Relaxed surfaces of Sr2Pt7AlAs3 (I-4m2)

Miller indices refer to the conventional cell with roughly a = 4.1 Å, c = 27.9 Å. A slab's termination, or an adsorbate's site, needn't be the most stable one. Unless it was free, the lattice is the bulk crystal's, which may come from another functional.

A (001) slab with AlAsPt3 beyond the crystal's formula (Al4As10Pt24Sr6), relaxed in PBEsol:
44
Lattice="5.8177 0 0 0 5.8177 0 0 0 38.5392" pbc="T T F"
Sr 0 0 8.058
As 2.909 0 8.977
As 0 2.909 8.977
Pt 1.458 1.458 10.445
Pt 4.362 1.456 10.444
Pt 1.456 4.362 10.444
Pt 4.36 4.36 10.445
Al 0 0 12.234
Pt 2.909 0 12.267
Pt 0 2.909 12.267
Al 2.909 2.909 12.302
Pt 1.449 1.449 14.12
Pt 4.368 1.45 14.076
Pt 1.45 4.368 14.076
Pt 4.368 4.369 14.12
As 2.909 0 15.547
As 0 2.909 15.545
Sr 0 0 16.831
Sr 2.909 2.909 16.825
Pt 2.909 0 17.979
Pt 0 2.909 17.977
As 4.363 1.457 19.27
As 1.454 4.361 19.27
Pt 0 0 20.56
Pt 2.909 2.909 20.563
Sr 2.909 0 21.708
Sr 0 2.909 21.714
As 0 0 22.992
As 2.909 2.909 22.994
Pt 1.459 1.449 24.42
Pt 4.358 4.369 24.42
Pt 4.359 1.45 24.464
Pt 1.459 4.368 24.464
Al 0 2.909 26.237
Pt 0 0 26.272
Al 2.909 0 26.305
Pt 2.909 2.909 26.272
Pt 1.451 1.458 28.094
Pt 4.365 1.456 28.095
Pt 1.453 4.362 28.095
Pt 4.367 4.36 28.094
As 0 0 29.563
As 2.909 2.909 29.562
Sr 2.909 0 30.482

A (001) slab with As2Pt2Sr2 beyond the crystal's formula (Al2As8Pt16Sr6), relaxed in PBEsol:
32
Lattice="5.8177 0 0 0 5.8177 0 0 0 34.2803" pbc="T T F"
Sr 4.428 4.45 8.974
Pt 2.273 0.785 9.907
As 4.586 1.555 9.965
As 1.506 4.291 9.972
Pt 3.076 2.986 11.386
Pt 0.071 5.804 11.385
Sr 0.187 2.871 12.59
Sr 3.032 0.024 12.674
As 3.104 2.953 13.858
As 0.102 5.772 13.858
Pt 1.593 1.463 15.168
Pt 4.504 1.451 15.34
Pt 1.607 4.371 15.327
Pt 4.519 4.357 15.477
Pt 0.266 0.114 17.139
Al 2.993 0.059 17.14
Pt 2.935 2.799 17.138
Al 0.21 2.854 17.141
Pt 4.503 4.371 18.768
Pt 4.519 1.468 18.968
Pt 1.596 4.36 18.98
Pt 1.607 1.451 19.076
As 3.09 2.928 20.43
As 0.112 5.8 20.426
Sr 3.037 0.002 21.614
Sr 0.17 2.905 21.666
Pt 3.066 2.868 22.903
Pt 0.092 5.774 22.897
As 1.503 1.534 24.26
As 4.602 4.246 24.345
Pt 2.301 5.06 24.415
Sr 4.442 1.357 25.301

A (001) slab with AsSr2 beyond the crystal's formula (AlAs4Pt7Sr4), relaxed in PBEsol:
16
Lattice="4.1137 0 0 0 4.1137 0 0 0 34.2803" pbc="T T F"
Sr 3.985 1.928 9.041
As 1.928 3.985 9.982
Pt 3.985 3.985 11.434
Sr 1.928 1.928 12.597
As 3.985 3.985 13.866
Pt 3.985 1.928 15.286
Pt 1.928 3.985 15.34
Al 1.928 1.928 17.14
Pt 3.985 3.985 17.14
Pt 3.985 1.928 18.941
Pt 1.928 3.985 18.995
As 3.985 3.985 20.414
Sr 1.928 1.928 21.684
Pt 3.985 3.985 22.847
As 3.985 1.928 24.299
Sr 1.928 3.985 25.24

A (001) slab with AlAs2Pt5 beyond the crystal's formula (Al2As5Pt12Sr2), relaxed in PBEsol:
21
Lattice="4.1137 0 0 0 4.1137 0 0 0 35.9679" pbc="T T F"
As 0 0 7.746
Pt 2.057 0 9.172
Pt 0 2.057 9.176
Al 2.057 2.057 10.937
Pt 0 0 11.014
Pt 0 2.057 12.808
Pt 2.057 0 12.856
As 0 0 14.28
Sr 2.057 2.057 15.542
Pt 0 0 16.705
As 0 2.057 17.984
Pt 2.057 2.057 19.263
Sr 0 0 20.426
As 2.057 2.057 21.688
Pt 2.057 0 23.112
Pt 0 2.057 23.16
Al 0 0 25.031
Pt 2.057 2.057 24.954
Pt 2.057 0 26.796
Pt 0 2.057 26.792
As 2.057 2.057 28.222
